Relaxed structures: P63/mcm Hf5Si3(10-10) on Fm-3m NaCl(110)

1 cell of Hf5Si3(10-10) on 2 of NaCl(110), with [0001] along [001]; the film is strained by +1.8% and +0.1% in the plane and −0.3% along its normal. The learned potential PET-MAD placed the film on the substrate, for up to three pairs of terminations. DFT then relaxed up to 6 Å on each side of the interface, with the rest of the substrate held and the rest of the film rigid, and the same atoms of each slab alone.

The interface (20 Cl, 20 Hf, 20 Na and 12 Si atoms), relaxed in r2SCAN+rVV10:
72
Lattice="0 5.5514 0 -7.8509 0 0 0 0 46.08" pbc="T T F"
Cl -5.883 0 7.084
Cl -1.958 0 7.084
Na -5.893 2.779 7.284
Na -1.967 2.779 7.284
Na -7.845 0.002 9.002
Na -3.919 0.002 9.002
Cl -3.927 2.776 9.097
Cl -0.001 2.776 9.097
Cl -5.887 0 11.023
Cl -1.962 0 11.023
Na -5.892 2.776 11.071
Na -1.966 2.776 11.071
Na -3.926 0 13.005
Na 0 0 13.005
Cl -3.926 2.776 13.005
Cl 0 2.776 13.005
Cl -5.888 0 14.968
Cl -1.963 0 14.968
Na -5.888 2.776 14.968
Na -1.963 2.776 14.968
Na -3.926 0 16.93
Na 0 0 16.93
Cl -3.926 2.776 16.93
Cl 0 2.776 16.93
Cl -5.888 0 18.893
Cl -1.963 0 18.893
Na -5.888 2.776 18.893
Na -1.963 2.776 18.893
Na -3.891 0.047 20.856
Cl -0.033 2.745 20.899
Cl -3.889 2.818 20.893
Na -0.035 5.516 20.858
Cl -5.885 0.015 22.729
Na -5.879 2.786 22.73
Cl -1.968 0.008 22.865
Na -1.962 2.791 22.963
Na -7.753 0.65 24.731
Cl -4.115 2.143 24.811
Cl -7.615 3.436 24.811
Na -4.078 4.917 24.779
Hf -3.827 1.537 27.344
Hf -0.011 4.068 27.345
Si -1.123 1.188 27.362
Si -2.715 4.416 27.36
Hf -6.83 1.395 28.978
Hf -4.859 4.211 28.977
Hf -1.919 2.803 29.515
Hf -1.919 0.026 29.664
Si -4.315 1.438 29.957
Si -7.374 4.168 29.958
Si -0.374 1.445 31.434
Si -3.464 4.161 31.435
Hf -5.844 0.028 31.828
Hf -5.844 2.803 31.835
Hf -2.909 1.415 32.376
Hf -0.928 4.191 32.379
Hf -7.782 1.415 34.088
Si -4.987 1.421 34.09
Si -6.7 4.188 34.09
Hf -3.905 4.192 34.09
Hf -2.935 1.415 35.804
Hf -0.906 4.194 35.802
Hf -5.846 0.029 36.395
Hf -5.845 2.804 36.395
Si -0.417 1.421 36.675
Si -3.423 4.193 36.676
Si -4.326 1.417 38.393
Si -7.361 4.195 38.392
Hf -1.919 0.029 38.56
Hf -1.918 2.805 38.563
Hf -6.963 1.422 38.997
Hf -4.725 4.192 39.001

The strained slab of P63/mcm Hf5Si3(10-10) alone (20 Hf and 12 Si atoms), relaxed in r2SCAN+rVV10:
32
Lattice="0 5.5514 0 -7.8509 0 0 0 0 25.6" pbc="T T F"
Si -1.073 1.426 6.942
Si -2.762 4.203 6.942
Hf -3.798 1.426 7.041
Hf -0.036 4.202 7.041
Hf -6.829 1.426 8.604
Hf -4.856 4.202 8.604
Hf -1.917 0.038 9.202
Hf -1.917 2.814 9.202
Si -4.315 1.426 9.603
Si -7.37 4.202 9.603
Si -0.377 1.426 11.061
Si -3.456 4.202 11.062
Hf -5.842 0.039 11.465
Hf -5.842 2.814 11.463
Hf -2.908 1.426 12.007
Hf -0.926 4.202 12.009
Hf -7.78 1.425 13.72
Si -4.985 1.432 13.721
Si -6.698 4.199 13.72
Hf -3.903 4.202 13.721
Hf -2.933 1.426 15.435
Hf -0.904 4.205 15.433
Hf -5.845 0.04 16.026
Hf -5.843 2.815 16.026
Si -0.415 1.432 16.305
Si -3.421 4.204 16.307
Si -4.324 1.428 18.024
Si -7.359 4.206 18.023
Hf -1.917 0.039 18.192
Hf -1.916 2.816 18.194
Hf -6.961 1.433 18.628
Hf -4.723 4.203 18.632

The interface (20 Cl, 20 Hf, 20 Na and 12 Si atoms), relaxed in r2SCAN+rVV10:
72
Lattice="0 5.5514 0 -7.8509 0 0 0 0 46.08" pbc="T T F"
Cl -5.883 0 7.048
Cl -1.958 0 7.048
Na -5.893 2.779 7.247
Na -1.967 2.779 7.247
Na -7.845 0.002 8.966
Na -3.919 0.002 8.966
Cl -3.927 2.776 9.061
Cl -0.001 2.776 9.061
Cl -5.887 0 10.987
Cl -1.962 0 10.987
Na -5.892 2.776 11.034
Na -1.966 2.776 11.034
Na -3.926 0 12.969
Na 0 0 12.969
Cl -3.926 2.776 12.969
Cl 0 2.776 12.969
Cl -5.888 0 14.931
Cl -1.963 0 14.931
Na -5.888 2.776 14.931
Na -1.963 2.776 14.931
Na -3.926 0 16.894
Na 0 0 16.894
Cl -3.926 2.776 16.894
Cl 0 2.776 16.894
Cl -5.888 0 18.857
Cl -1.963 0 18.857
Na -5.888 2.776 18.857
Na -1.963 2.776 18.857
Cl -7.848 2.772 20.801
Na -3.923 5.548 20.814
Na -0.006 5.548 20.841
Cl -3.862 2.773 20.878
Na -5.85 2.769 22.695
Cl -5.864 5.547 22.748
Cl -2.018 5.544 22.806
Na -1.827 2.769 22.885
Cl -7.57 2.778 24.643
Na -3.988 5.53 24.808
Na -0.23 5.547 24.826
Cl -2.797 2.743 25.592
Hf -0.447 2.741 27.271
Hf -6.107 5.521 27.496
Hf -3.339 1.347 27.849
Hf -3.337 4.141 27.85
Si -0.909 5.522 27.901
Si -5.703 2.744 27.985
Si -1.776 2.745 29.674
Si -4.79 5.52 29.755
Hf -7.235 1.358 30.017
Hf -7.235 4.13 30.014
Hf -4.329 2.745 30.577
Hf -2.267 5.52 30.565
Si -6.365 2.749 32.309
Hf -1.309 2.743 32.308
Hf -5.282 5.52 32.309
Si -0.227 5.516 32.309
Hf -4.286 2.744 34.019
Hf -2.305 5.519 34.019
Hf -7.221 1.357 34.563
Hf -7.22 4.132 34.562
Si -1.751 2.746 34.956
Si -4.839 5.521 34.957
Si -5.686 2.744 36.422
Si -0.905 5.519 36.422
Hf -3.296 1.356 36.804
Hf -3.297 4.131 36.804
Hf -0.349 2.744 37.413
Hf -6.244 5.519 37.414
Hf -5.136 2.746 38.985
Hf -1.456 5.523 38.981
Si -2.417 2.744 39.059
Si -4.176 5.519 39.059

The strained slab of P63/mcm Hf5Si3(10-10) alone (20 Hf and 12 Si atoms), relaxed in r2SCAN+rVV10:
32
Lattice="0 5.5514 0 -7.8509 0 0 0 0 25.6" pbc="T T F"
Hf -0.46 2.742 6.991
Hf -6.089 5.518 6.991
Hf -3.275 1.354 7.443
Hf -3.274 4.13 7.444
Si -5.675 2.742 7.503
Si -0.874 5.518 7.503
Si -1.764 2.741 9.3
Si -4.785 5.518 9.3
Hf -7.2 1.354 9.574
Hf -7.2 4.13 9.571
Hf -4.304 2.742 10.146
Hf -2.245 5.517 10.146
Si -6.344 2.747 11.881
Hf -1.288 2.74 11.88
Hf -5.261 5.517 11.881
Si -0.206 5.514 11.881
Hf -4.265 2.741 13.591
Hf -2.283 5.517 13.591
Hf -7.2 1.354 14.135
Hf -7.199 4.129 14.134
Si -1.73 2.743 14.528
Si -4.818 5.518 14.529
Si -5.665 2.741 15.994
Si -0.884 5.516 15.994
Hf -3.275 1.353 16.376
Hf -3.276 4.128 16.376
Hf -0.328 2.741 16.985
Hf -6.222 5.517 16.986
Hf -5.114 2.743 18.557
Si -2.396 2.741 18.631
Si -4.155 5.516 18.631
Hf -1.435 5.52 18.553

The interface (20 Cl, 20 Hf, 20 Na and 12 Si atoms), relaxed in r2SCAN+rVV10:
72
Lattice="0 5.5514 0 -7.8509 0 0 0 0 46.08" pbc="T T F"
Cl -5.883 0 6.882
Cl -1.958 0 6.882
Na -5.893 2.779 7.082
Na -1.967 2.779 7.082
Na -7.845 0.002 8.8
Na -3.919 0.002 8.8
Cl -3.927 2.776 8.895
Cl -0.001 2.776 8.895
Cl -5.887 0 10.821
Cl -1.962 0 10.821
Na -5.892 2.776 10.868
Na -1.966 2.776 10.868
Na -3.926 0 12.803
Na 0 0 12.803
Cl -3.926 2.776 12.803
Cl 0 2.776 12.803
Cl -5.888 0 14.766
Cl -1.963 0 14.766
Na -5.888 2.776 14.766
Na -1.963 2.776 14.766
Na -3.926 0 16.728
Na 0 0 16.728
Cl -3.926 2.776 16.728
Cl 0 2.776 16.728
Cl -5.888 0 18.691
Cl -1.963 0 18.691
Na -5.888 2.776 18.691
Na -1.963 2.776 18.691
Na -0.004 0.01 20.648
Cl -0.006 2.785 20.605
Na -3.926 5.55 20.626
Cl -3.922 2.775 20.686
Cl -5.875 0.015 22.603
Cl -1.987 0.001 22.62
Na -5.921 2.795 22.583
Na -1.934 2.779 22.611
Na -3.94 0.08 24.444
Cl -7.836 2.735 24.379
Na -0.01 5.523 24.592
Cl -3.966 2.862 24.701
Si -1.656 1.411 27.245
Si -6.377 4.394 27.238
Hf -4.005 2.913 27.308
Hf -4.017 0.139 27.786
Hf -6.95 1.523 28.06
Hf -1.077 4.316 28.118
Si -4.913 1.679 29.816
Si -3.15 4.153 29.823
Hf -2.073 1.491 29.878
Hf -5.984 4.343 29.876
Hf -6.977 1.554 31.547
Hf -1.099 4.292 31.564
Hf -4.037 0.145 32.01
Hf -4.038 2.921 32.127
Si -1.648 1.537 32.493
Si -6.427 4.309 32.492
Si -5.574 1.536 33.975
Si -2.501 4.308 33.973
Hf -0.112 0.146 34.361
Hf -0.112 2.922 34.362
Hf -3.052 1.532 34.905
Hf -5.022 4.309 34.905
Hf -6.016 1.535 36.592
Si -1.002 1.534 36.63
Si -7.073 4.311 36.63
Hf -2.062 4.31 36.59
Hf -3.033 1.536 38.408
Hf -5.043 4.314 38.407
Hf -0.113 0.146 38.86
Hf -0.115 2.924 38.86
Si -5.596 1.54 39.25
Si -2.479 4.314 39.25

The strained slab of P63/mcm Hf5Si3(10-10) alone (20 Hf and 12 Si atoms), relaxed in r2SCAN+rVV10:
32
Lattice="0 5.5514 0 -7.8509 0 0 0 0 25.6" pbc="T T F"
Si -1.686 1.547 6.767
Si -6.412 4.323 6.767
Hf -4.049 0.158 7.172
Hf -4.049 2.934 7.173
Hf -6.998 1.546 7.674
Hf -1.1 4.322 7.672
Si -4.939 1.546 9.396
Hf -2.112 1.547 9.43
Hf -5.984 4.322 9.43
Si -3.157 4.323 9.396
Hf -6.985 1.546 11.128
Hf -1.111 4.323 11.128
Hf -4.048 0.158 11.652
Hf -4.048 2.934 11.651
Si -1.658 1.549 12.062
Si -6.438 4.321 12.061
Si -5.585 1.548 13.544
Si -2.512 4.32 13.542
Hf -0.122 0.158 13.931
Hf -0.123 2.934 13.931
Hf -3.063 1.544 14.474
Hf -5.033 4.321 14.475
Hf -6.027 1.547 16.161
Si -1.013 1.546 16.2
Si -7.083 4.323 16.199
Hf -2.073 4.322 16.159
Hf -3.043 1.548 17.977
Hf -5.054 4.326 17.976
Hf -0.123 0.158 18.429
Hf -0.126 2.936 18.429
Si -5.607 1.552 18.819
Si -2.49 4.326 18.819
